Relaxed structures: amorphous Si0.9Ca0.1O1.9 on GaN

The learned potential PET-MAD made the insulator by melting and quenching. DFT then relaxed each cell, the stacks only partly.

A periodic stack with two interfaces, and hydrogen caps where the channel is cut (Ca4Ga120H18N120O87Si37), relaxed in r2SCAN:
386
Lattice="9.5674 5.5237 0 -9.5674 5.5237 0 0 0 47.2069" pbc="T T T"
Ga -4.816 2.801 0.014
Ga 1.543 2.83 0.029
Ga -0.032 5.525 0.031
Ga 3.169 5.459 0.016
Ga 6.417 5.536 0.041
Ga -3.223 5.58 0.018
Ga -1.574 8.282 0.024
Ga 1.622 8.325 0.048
N -0.075 1.913 0.606
N 3.186 1.935 0.608
N -4.861 4.631 0.618
N 4.806 4.629 0.648
N 3.215 7.32 0.613
N 0.034 7.372 0.629
N 6.329 7.379 0.635
N 1.563 4.627 0.698
N -7.994 4.651 0.666
N -1.644 4.655 0.676
N -3.209 7.405 0.656
N -1.562 10.126 0.656
Ga -3.194 1.844 2.589
Ga -0.016 1.852 2.567
Ga 3.192 1.856 2.575
Ga -7.976 4.615 2.59
Ga -4.799 4.609 2.58
Ga -1.6 4.606 2.596
Ga 1.589 4.604 2.617
Ga 4.787 4.605 2.593
Ga -3.195 7.37 2.597
Ga 0.006 7.363 2.586
Ga 3.198 7.355 2.586
Ga -1.582 10.126 2.594
N 0 0 3.237
N -4.784 2.762 3.237
N -1.595 2.762 3.237
N 1.595 2.762 3.237
N 4.784 2.762 3.237
N -6.378 5.524 3.237
N -3.189 5.524 3.237
N 0 5.524 3.237
N 3.189 5.524 3.237
N 6.378 5.524 3.237
N -1.595 8.286 3.237
N 1.595 8.286 3.237
Ga 0 0 5.194
Ga -4.784 2.762 5.194
Ga -1.595 2.762 5.194
Ga 1.595 2.762 5.194
Ga 4.784 2.762 5.194
Ga -6.378 5.524 5.194
Ga -3.189 5.524 5.194
Ga 0 5.524 5.194
Ga 3.189 5.524 5.194
Ga 6.378 5.524 5.194
Ga -1.595 8.286 5.194
Ga 1.595 8.286 5.194
N -3.189 1.841 5.835
N 0 1.841 5.835
N 3.189 1.841 5.835
N -7.973 4.603 5.835
N -4.784 4.603 5.835
N -1.595 4.603 5.835
N 1.595 4.603 5.835
N 4.784 4.603 5.835
N 7.973 4.603 5.835
N -3.189 7.365 5.835
N 0 7.365 5.835
N 3.189 7.365 5.835
Ga -3.189 1.841 7.792
Ga 0 1.841 7.792
Ga 3.189 1.841 7.792
Ga -7.973 4.603 7.792
Ga -4.784 4.603 7.792
Ga -1.595 4.603 7.792
Ga 1.595 4.603 7.792
Ga 4.784 4.603 7.792
Ga 7.973 4.603 7.792
Ga -3.189 7.365 7.792
Ga 0 7.365 7.792
Ga 3.189 7.365 7.792
N 0 0 8.432
N -4.784 2.762 8.432
N -1.595 2.762 8.432
N 1.595 2.762 8.432
N 4.784 2.762 8.432
N -6.378 5.524 8.432
N -3.189 5.524 8.432
N 0 5.524 8.432
N 3.189 5.524 8.432
N 6.378 5.524 8.432
N -1.595 8.286 8.432
N 1.595 8.286 8.432
Ga 0 0 10.389
Ga -4.784 2.762 10.389
Ga -1.595 2.762 10.389
Ga 1.595 2.762 10.389
Ga 4.784 2.762 10.389
Ga -6.378 5.524 10.389
Ga -3.189 5.524 10.389
Ga 0 5.524 10.389
Ga 3.189 5.524 10.389
Ga 6.378 5.524 10.389
Ga -1.595 8.286 10.389
Ga 1.595 8.286 10.389
N -3.189 1.841 11.029
N 0 1.841 11.029
N 3.189 1.841 11.029
N -7.973 4.603 11.029
N -4.784 4.603 11.029
N -1.595 4.603 11.029
N 1.595 4.603 11.029
N 4.784 4.603 11.029
N 7.973 4.603 11.029
N -3.189 7.365 11.029
N 0 7.365 11.029
N 3.189 7.365 11.029
H -3.189 1.841 12.049
H 0 1.841 12.049
H 3.189 1.841 12.049
H -7.973 4.603 12.049
H -1.595 4.603 12.049
H 4.784 4.603 12.049
H -3.189 7.365 12.049
H 0 7.365 12.049
H 3.189 7.365 12.049
H -3.189 1.841 16.009
H 0 1.841 16.009
H 3.189 1.841 16.009
H -7.973 4.603 16.009
H -1.595 4.603 16.009
H 4.784 4.603 16.009
H -3.189 7.365 16.009
H 0 7.365 16.009
H 3.189 7.365 16.009
N -3.189 1.841 17.029
N 0 1.841 17.029
N 3.189 1.841 17.029
N -7.973 4.603 17.029
N -4.784 4.603 17.029
N -1.595 4.603 17.029
N 1.595 4.603 17.029
N 4.784 4.603 17.029
N 7.973 4.603 17.029
N -3.189 7.365 17.029
N 0 7.365 17.029
N 3.189 7.365 17.029
Ga 0 0 17.669
Ga -4.784 2.762 17.669
Ga -1.595 2.762 17.669
Ga 1.595 2.762 17.669
Ga 4.784 2.762 17.669
Ga -6.378 5.524 17.669
Ga -3.189 5.524 17.669
Ga 0 5.524 17.669
Ga 3.189 5.524 17.669
Ga 6.378 5.524 17.669
Ga -1.595 8.286 17.669
Ga 1.595 8.286 17.669
N 0 0 19.626
N -4.784 2.762 19.626
N -1.595 2.762 19.626
N 1.595 2.762 19.626
N 4.784 2.762 19.626
N -6.378 5.524 19.626
N -3.189 5.524 19.626
N 0 5.524 19.626
N 3.189 5.524 19.626
N 6.378 5.524 19.626
N -1.595 8.286 19.626
N 1.595 8.286 19.626
Ga -3.189 1.841 20.266
Ga 0 1.841 20.266
Ga 3.189 1.841 20.266
Ga -7.973 4.603 20.266
Ga -4.784 4.603 20.266
Ga -1.595 4.603 20.266
Ga 1.595 4.603 20.266
Ga 4.784 4.603 20.266
Ga 7.973 4.603 20.266
Ga -3.189 7.365 20.266
Ga 0 7.365 20.266
Ga 3.189 7.365 20.266
N -3.189 1.841 22.223
N 0 1.841 22.223
N 3.189 1.841 22.223
N -7.973 4.603 22.223
N -4.784 4.603 22.223
N -1.595 4.603 22.223
N 1.595 4.603 22.223
N 4.784 4.603 22.223
N 7.973 4.603 22.223
N -3.189 7.365 22.223
N 0 7.365 22.223
N 3.189 7.365 22.223
Ga 0 0 22.863
Ga -4.784 2.762 22.863
Ga -1.595 2.762 22.863
Ga 1.595 2.762 22.863
Ga 4.784 2.762 22.863
Ga -6.378 5.524 22.863
Ga -3.189 5.524 22.863
Ga 0 5.524 22.863
Ga 3.189 5.524 22.863
Ga 6.378 5.524 22.863
Ga -1.595 8.286 22.863
Ga 1.595 8.286 22.863
N 0 0 24.82
N -4.784 2.762 24.82
N -1.595 2.762 24.82
N 1.595 2.762 24.82
N 4.784 2.762 24.82
N -6.378 5.524 24.82
N -3.189 5.524 24.82
N 0 5.524 24.82
N 3.189 5.524 24.82
N 6.378 5.524 24.82
N -1.595 8.286 24.82
N 1.595 8.286 24.82
Ga -0.001 1.841 25.409
Ga 1.619 4.613 25.403
Ga 1.593 10.126 25.428
Ga 3.171 1.842 25.477
Ga -4.79 4.594 25.477
Ga -1.598 4.597 25.466
Ga 4.807 4.593 25.533
Ga 6.374 7.345 25.483
Ga -3.195 7.368 25.464
Ga 0.008 7.354 25.464
Ga 3.192 7.37 25.488
Ga -1.599 10.118 25.487
N -0.005 1.841 27.298
N 1.733 4.647 27.301
N 1.597 10.097 27.344
N -3.221 7.333 27.424
N 0.041 7.26 27.413
N 6.37 7.286 27.407
N 3.213 7.389 27.45
N -1.557 10.034 27.43
N 3.084 1.817 27.461
N 4.87 4.522 27.548
N -4.803 4.59 27.481
N -1.616 4.581 27.478
Ga -1.591 2.684 28.024
Ga 1.48 2.84 27.961
Ga 0.087 5.393 27.996
Ga -9.542 5.509 27.967
Ga -6.455 5.471 28.035
Ga -3.208 5.518 28.004
Ga 1.578 8.27 28.033
Ga 3.29 5.542 28.071
Ga -4.838 8.171 28.13
Ga -1.555 8.191 28.052
Ga 4.833 8.227 28.123
Ga 6.485 5.479 28.252
O 0.499 3.903 29.338
O 0.151 0.361 29.722
O -1.63 7.449 29.709
O -1.544 2.375 29.779
O 3.587 5.815 29.844
O -5.128 7.398 29.807
O 1.172 8.72 29.753
O -4.474 2.653 29.928
O 7.088 5.501 30.002
O -6.566 5.08 30.102
Si -1.211 0.935 30.425
O -3.989 5.137 30.367
O 0.521 6.074 30.617
Si -5.303 6.096 30.698
Si 0.866 4.444 30.822
Si 1.862 9.533 30.934
Si -3.9 3.608 31.05
Si -0.866 6.923 30.997
O 2.376 3.938 31.07
Si 3.49 5.106 31.269
O -1.789 5.794 31.675
O -2.479 3.356 31.766
O 4.882 4.573 31.863
O -0.796 1.112 32.022
O 2.407 8.396 31.954
O 1.047 10.411 31.967
O 0.036 3.945 32.098
O -5.582 6.27 32.236
O -0.779 8.05 32.162
O -4.748 3.578 32.442
Si -1.471 4.407 32.403
O 2.863 5.972 32.486
Si 0.452 0.535 32.889
O 7.199 4.46 32.926
Si 5.749 5.129 33.11
O 5.862 6.751 33.14
O 1.705 1.516 33.235
Si 2.459 7.356 33.165
Si -1.813 8.524 33.318
Si -4.427 2.57 33.664
Si -6.424 6.353 33.657
O -3.036 7.519 33.659
O -1.664 4.603 33.971
O 1.17 7.119 34.12
O 3.657 7.729 34.243
O 0.009 11 34.34
O -6.54 5 34.449
O 5.101 4.692 34.517
O -5.498 7.367 34.541
O -1.058 8.666 34.731
O -3.688 3.255 34.954
Si -3.958 7.228 34.97
Si -2.595 4.445 35.26
Si -0.254 9.875 35.45
O -3.488 5.776 35.561
Si 0.936 7.304 35.723
O 1.016 8.937 36.024
Si 5.056 4.292 36.082
Ca -6.08 3.744 36.155
O -3.809 8.317 36.189
O -0.366 6.525 36.293
O -1.555 4.112 36.451
O 3.491 4.329 36.504
O 2.241 6.717 36.527
O 8.535 4.974 36.67
O 5.939 5.282 36.98
Si -0.562 5.186 37.261
Si 2.461 5.274 37.317
O 0.973 4.611 37.422
Si 7.37 5.226 37.811
O -4.868 3.67 38.007
O -1.385 5.465 38.576
O 7.676 6.599 38.556
O 3.163 5.55 38.735
Ca -2.694 7.371 38.688
O -2.167 9.55 38.883
O -4.699 6.78 39.11
Ca -2.351 3.082 39.224
Si -5.473 3.314 39.43
O 2.646 8.029 39.5
Si 3.41 6.61 39.928
O 4.875 7.418 39.976
O -5.328 4.518 40.485
Si -4.942 6.119 40.514
Ca 8.33 5.45 40.58
O -1.282 2.125 41.081
O 3.092 5.804 41.285
O -3.445 6.148 41.278
O 0.488 9.921 41.298
O 1.202 2.979 41.403
O -1.193 4.65 41.398
O -6.136 6.867 41.351
Si -0.404 3.228 41.809
O 1.252 7.4 41.921
Si 2.318 2.094 42.221
Si -2.351 5.449 42.264
Si 1.052 8.971 42.404
Si 2.228 6.307 42.577
O -1.622 6.602 43.131
O 2.491 9.416 43.127
O 1.449 1.093 43.167
O -3.145 4.332 43.158
O 3.124 2.997 43.323
O 1.488 5.069 43.329
O -0.386 3.322 43.44
O -2.487 9.095 43.353
O 4.878 4.9 43.575
O 3.221 7.009 43.652
O 0.027 8.698 43.652
Si -1.38 8.003 43.919
Si 3.099 8.487 44.314
Si 3.795 3.985 44.372
Si 0.618 4.153 44.396
Si 6.145 4.315 44.418
Si -3.427 4.065 44.732
Si 1.406 1.065 44.775
O -4.949 3.301 44.981
O 1.251 2.763 45.275
O 5.05 3.201 45.254
O 0.14 0.312 45.384
O -3.511 5.498 45.444
O -6.771 6.095 45.418
O -2.411 3.06 45.464
O 2.964 4.74 45.509
O -0.04 5.102 45.471
O 6.724 5.342 45.46
O -1.669 7.899 45.48
O 2.1 8.473 45.541
Ga -1.697 2.846 47.144
Ga -0.019 0.039 47.181
Ga 4.816 2.814 47.192
Ga -6.443 5.595 47.153

A periodic stack with two interfaces, and hydrogen caps where the channel is cut (Ca4Ga120H18N120O87Si37), relaxed in r2SCAN:
386
Lattice="9.5674 5.5237 0 -9.5674 5.5237 0 0 0 47.5039" pbc="T T T"
Ga -1.652 2.779 -0.005
Ga -3.225 5.522 0.047
Ga 1.57 8.306 0.045
Ga -0.026 5.521 0.131
Ga -6.41 5.558 0.097
Ga 6.271 5.592 0.115
Ga -4.856 2.813 0.224
N -0.064 1.767 0.538
N 3.217 1.907 0.545
N -3.217 7.413 0.518
N 4.702 4.649 0.642
N 7.809 4.578 0.638
N -0.057 7.414 0.575
N -3.25 1.888 0.713
N -4.818 4.638 0.742
N -1.62 4.594 0.682
N 1.561 4.575 0.729
N 3.144 7.347 0.679
N 1.534 10.146 0.678
Ga -0.008 1.826 2.549
Ga 3.203 1.863 2.547
Ga -3.189 7.39 2.511
Ga -3.189 1.845 2.643
Ga -1.598 4.599 2.612
Ga 1.596 4.599 2.624
Ga 4.767 4.601 2.587
Ga -0.02 7.384 2.557
Ga 3.176 7.351 2.621
Ga -1.617 10.112 2.574
Ga 1.583 10.13 2.609
Ga -4.783 4.616 2.652
N 0 0 3.237
N -4.784 2.762 3.237
N -1.595 2.762 3.237
N 1.595 2.762 3.237
N 4.784 2.762 3.237
N -6.378 5.524 3.237
N -3.189 5.524 3.237
N 0 5.524 3.237
N 3.189 5.524 3.237
N 6.378 5.524 3.237
N -1.595 8.286 3.237
N 1.595 8.286 3.237
Ga 0 0 5.194
Ga -4.784 2.762 5.194
Ga -1.595 2.762 5.194
Ga 1.595 2.762 5.194
Ga 4.784 2.762 5.194
Ga -6.378 5.524 5.194
Ga -3.189 5.524 5.194
Ga 0 5.524 5.194
Ga 3.189 5.524 5.194
Ga 6.378 5.524 5.194
Ga -1.595 8.286 5.194
Ga 1.595 8.286 5.194
N -3.189 1.841 5.835
N 0 1.841 5.835
N 3.189 1.841 5.835
N -7.973 4.603 5.835
N -4.784 4.603 5.835
N -1.595 4.603 5.835
N 1.595 4.603 5.835
N 4.784 4.603 5.835
N 7.973 4.603 5.835
N -3.189 7.365 5.835
N 0 7.365 5.835
N 3.189 7.365 5.835
Ga -3.189 1.841 7.792
Ga 0 1.841 7.792
Ga 3.189 1.841 7.792
Ga -7.973 4.603 7.792
Ga -4.784 4.603 7.792
Ga -1.595 4.603 7.792
Ga 1.595 4.603 7.792
Ga 4.784 4.603 7.792
Ga 7.973 4.603 7.792
Ga -3.189 7.365 7.792
Ga 0 7.365 7.792
Ga 3.189 7.365 7.792
N 0 0 8.432
N -4.784 2.762 8.432
N -1.595 2.762 8.432
N 1.595 2.762 8.432
N 4.784 2.762 8.432
N -6.378 5.524 8.432
N -3.189 5.524 8.432
N 0 5.524 8.432
N 3.189 5.524 8.432
N 6.378 5.524 8.432
N -1.595 8.286 8.432
N 1.595 8.286 8.432
Ga 0 0 10.389
Ga -4.784 2.762 10.389
Ga -1.595 2.762 10.389
Ga 1.595 2.762 10.389
Ga 4.784 2.762 10.389
Ga -6.378 5.524 10.389
Ga -3.189 5.524 10.389
Ga 0 5.524 10.389
Ga 3.189 5.524 10.389
Ga 6.378 5.524 10.389
Ga -1.595 8.286 10.389
Ga 1.595 8.286 10.389
N -3.189 1.841 11.029
N 0 1.841 11.029
N 3.189 1.841 11.029
N -7.973 4.603 11.029
N -4.784 4.603 11.029
N -1.595 4.603 11.029
N 1.595 4.603 11.029
N 4.784 4.603 11.029
N 7.973 4.603 11.029
N -3.189 7.365 11.029
N 0 7.365 11.029
N 3.189 7.365 11.029
H -3.189 1.841 12.049
H 0 1.841 12.049
H 3.189 1.841 12.049
H -7.973 4.603 12.049
H -1.595 4.603 12.049
H 4.784 4.603 12.049
H -3.189 7.365 12.049
H 0 7.365 12.049
H 3.189 7.365 12.049
H -3.189 1.841 16.009
H 0 1.841 16.009
H 3.189 1.841 16.009
H -7.973 4.603 16.009
H -1.595 4.603 16.009
H 4.784 4.603 16.009
H -3.189 7.365 16.009
H 0 7.365 16.009
H 3.189 7.365 16.009
N -3.189 1.841 17.029
N 0 1.841 17.029
N 3.189 1.841 17.029
N -7.973 4.603 17.029
N -4.784 4.603 17.029
N -1.595 4.603 17.029
N 1.595 4.603 17.029
N 4.784 4.603 17.029
N 7.973 4.603 17.029
N -3.189 7.365 17.029
N 0 7.365 17.029
N 3.189 7.365 17.029
Ga 0 0 17.669
Ga -4.784 2.762 17.669
Ga -1.595 2.762 17.669
Ga 1.595 2.762 17.669
Ga 4.784 2.762 17.669
Ga -6.378 5.524 17.669
Ga -3.189 5.524 17.669
Ga 0 5.524 17.669
Ga 3.189 5.524 17.669
Ga 6.378 5.524 17.669
Ga -1.595 8.286 17.669
Ga 1.595 8.286 17.669
N 0 0 19.626
N -4.784 2.762 19.626
N -1.595 2.762 19.626
N 1.595 2.762 19.626
N 4.784 2.762 19.626
N -6.378 5.524 19.626
N -3.189 5.524 19.626
N 0 5.524 19.626
N 3.189 5.524 19.626
N 6.378 5.524 19.626
N -1.595 8.286 19.626
N 1.595 8.286 19.626
Ga -3.189 1.841 20.266
Ga 0 1.841 20.266
Ga 3.189 1.841 20.266
Ga -7.973 4.603 20.266
Ga -4.784 4.603 20.266
Ga -1.595 4.603 20.266
Ga 1.595 4.603 20.266
Ga 4.784 4.603 20.266
Ga 7.973 4.603 20.266
Ga -3.189 7.365 20.266
Ga 0 7.365 20.266
Ga 3.189 7.365 20.266
N -3.189 1.841 22.223
N 0 1.841 22.223
N 3.189 1.841 22.223
N -7.973 4.603 22.223
N -4.784 4.603 22.223
N -1.595 4.603 22.223
N 1.595 4.603 22.223
N 4.784 4.603 22.223
N 7.973 4.603 22.223
N -3.189 7.365 22.223
N 0 7.365 22.223
N 3.189 7.365 22.223
Ga 0 0 22.863
Ga -4.784 2.762 22.863
Ga -1.595 2.762 22.863
Ga 1.595 2.762 22.863
Ga 4.784 2.762 22.863
Ga -6.378 5.524 22.863
Ga -3.189 5.524 22.863
Ga 0 5.524 22.863
Ga 3.189 5.524 22.863
Ga 6.378 5.524 22.863
Ga -1.595 8.286 22.863
Ga 1.595 8.286 22.863
N 0 0 24.82
N -4.784 2.762 24.82
N -1.595 2.762 24.82
N 1.595 2.762 24.82
N 4.784 2.762 24.82
N -6.378 5.524 24.82
N -3.189 5.524 24.82
N 0 5.524 24.82
N 3.189 5.524 24.82
N 6.378 5.524 24.82
N -1.595 8.286 24.82
N 1.595 8.286 24.82
Ga 0.005 1.845 25.41
Ga 7.971 4.61 25.42
Ga 3.186 7.363 25.446
Ga -7.949 4.602 25.495
Ga -4.781 4.606 25.473
Ga -1.589 4.604 25.454
Ga 1.596 4.608 25.49
Ga 4.791 4.601 25.505
Ga -6.368 7.361 25.494
Ga -3.181 7.367 25.464
Ga 0.015 7.358 25.478
Ga 6.381 7.354 25.455
N 0.039 1.846 27.314
N 8.02 4.63 27.325
N 3.209 7.367 27.349
N -4.721 4.6 27.433
N -1.558 4.577 27.406
N 0.069 7.334 27.43
N 6.408 7.325 27.4
N -3.107 7.354 27.415
N -7.881 4.624 27.499
N 1.619 4.603 27.461
N 4.834 4.588 27.496
N -6.316 7.361 27.454
Ga -9.516 5.543 27.906
Ga -1.565 2.725 27.962
Ga 1.631 2.746 28.011
Ga -3.116 5.509 28.005
Ga -1.509 8.314 27.981
Ga 4.813 8.258 27.97
Ga 0.02 5.503 28.122
Ga 3.219 5.539 28.08
Ga 6.455 5.499 28.098
Ga -4.709 8.265 28.119
Ga 1.641 8.279 28.097
Ga -6.264 5.545 28.211
O -1.077 8.766 29.679
O -0.12 0.257 29.825
O -1.45 2.497 29.797
O 1.319 2.491 29.786
O 4.734 7.982 29.786
O -0.363 5.416 29.924
O 6.855 5.384 29.95
O 3.172 5.85 29.869
O -4.41 7.943 29.898
O 2.002 8.265 29.913
O -5.694 5.636 29.989
O -3.034 5.592 30.016
Si -0.036 1.88 30.348
Si 3.301 7.382 30.399
Si -1.318 10.152 30.457
Si -4.465 6.489 30.575
Si -1.583 5.478 30.934
Ca 6.197 7.163 31.333
O -1.568 6.825 31.846
O -0.123 2.072 31.949
O -0.905 10.066 31.948
O -1.697 4.191 31.986
O 3.489 7.522 31.967
O -4.11 6.575 32.173
Ca 1.055 8.841 32.251
Si -0.659 3.275 32.892
Si -2.781 7.28 32.858
O -3.018 8.855 32.958
O 5.678 5.855 33.081
O -7.632 4.968 33.254
O 0.509 4.267 33.444
Si 6.539 4.715 33.81
Ca 3.618 6.529 33.848
O -1.413 2.5 34.108
O 1.581 7.51 34.164
O 7.944 5.361 34.331
O -2.316 6.743 34.312
O -5.449 4.735 34.745
Si -7.093 5.071 34.709
Si 0.783 4.576 35.021
Si -1.491 1.209 35.144
O 5.838 4.268 35.219
O 2.346 5.068 35.307
O -7.304 6.539 35.426
O -0.409 5.477 35.627
Si 1.279 8.032 35.65
Si -1.401 6.774 35.662
O 0.761 3.2 35.79
O 1.809 9.555 35.824
O -0.358 8 35.898
O 6.711 6.952 36.019
Si -4.724 4.441 36.146
O -0.284 1.011 36.207
Si 1.164 1.747 36.325
O -3.123 4.027 36.391
O 4.414 8.414 36.598
Si 5.6 4.322 36.8
Si 2.781 5.62 36.837
O -2.512 6.846 36.836
O 2.061 7.071 36.786
Si -3.582 2.523 36.947
O 4.42 5.504 36.962
O -4.98 5.753 37.047
O 4.894 2.895 37.143
Si -4.012 6.973 37.461
O 6.987 4.422 37.702
O 1.702 2.035 37.826
O 2.208 4.685 37.996
O -3.489 2.138 38.5
Si 1.641 3.372 38.746
O 0.091 3.693 39.038
O -3.873 6.883 39.053
Si -1.618 9.932 39.081
O 0.038 10.001 39.322
O -1.53 5.732 39.4
O 7.593 5.877 39.657
O -1.946 8.482 39.793
Si -2.773 1.728 39.9
Si -2.507 6.947 39.899
Si -0.982 4.338 40.04
O 2.458 3.167 40.135
O -7.487 6.164 40.19
O -2.018 3.105 40.325
Si -8.611 5.043 40.566
Si 2.618 1.873 41.108
O 5.834 6.784 41.107
O 1.942 9.418 41.226
O -0.299 4.769 41.44
O -2.947 6.491 41.376
O -0.048 0.316 41.6
O -5.433 7.272 41.636
O -5.014 4.706 41.773
Si -6.267 3.686 42.092
Si -4.345 6.182 42.135
O 3.683 7.618 42.069
O 1.731 1.934 42.477
Si 5.045 6.833 42.496
Si 0.244 1.368 42.83
O -0.671 2.716 43
Si -0.391 4.313 42.982
O 4.855 5.416 43.318
O -0.121 8.986 43.396
O -3.681 2.24 43.552
O 1.078 4.713 43.627
O -6.557 3.921 43.651
O -1.483 5.278 43.719
O -3.881 6.395 43.67
O 7.212 4.697 44.093
O -0.025 0.514 44.169
Ca 0.39 7.175 44.319
Si -0.734 10.079 44.334
Si 5.693 4.791 44.616
Si -2.602 6.09 44.66
Si -3.542 2.189 45.144
Si -6.405 3.752 45.212
Si 1.501 4.524 45.218
O -1.79 7.333 45.376
O 5.238 3.567 45.552
O 2.859 5.311 45.644
O -2.152 2.648 45.734
O -4.948 2.923 45.73
O 1.48 2.989 45.682
O 5.794 6.12 45.7
O 1.985 8.288 45.732
O -6.385 5.204 45.837
O -3.245 5.167 45.788
O 0.27 5.406 45.852
O -0.5 9.781 45.96
Ga -1.614 8.276 47.15
Ga 4.816 2.892 47.312
Ga 1.548 2.746 47.492
Ga 3.098 5.517 47.479
Ga -0.117 10.905 47.475
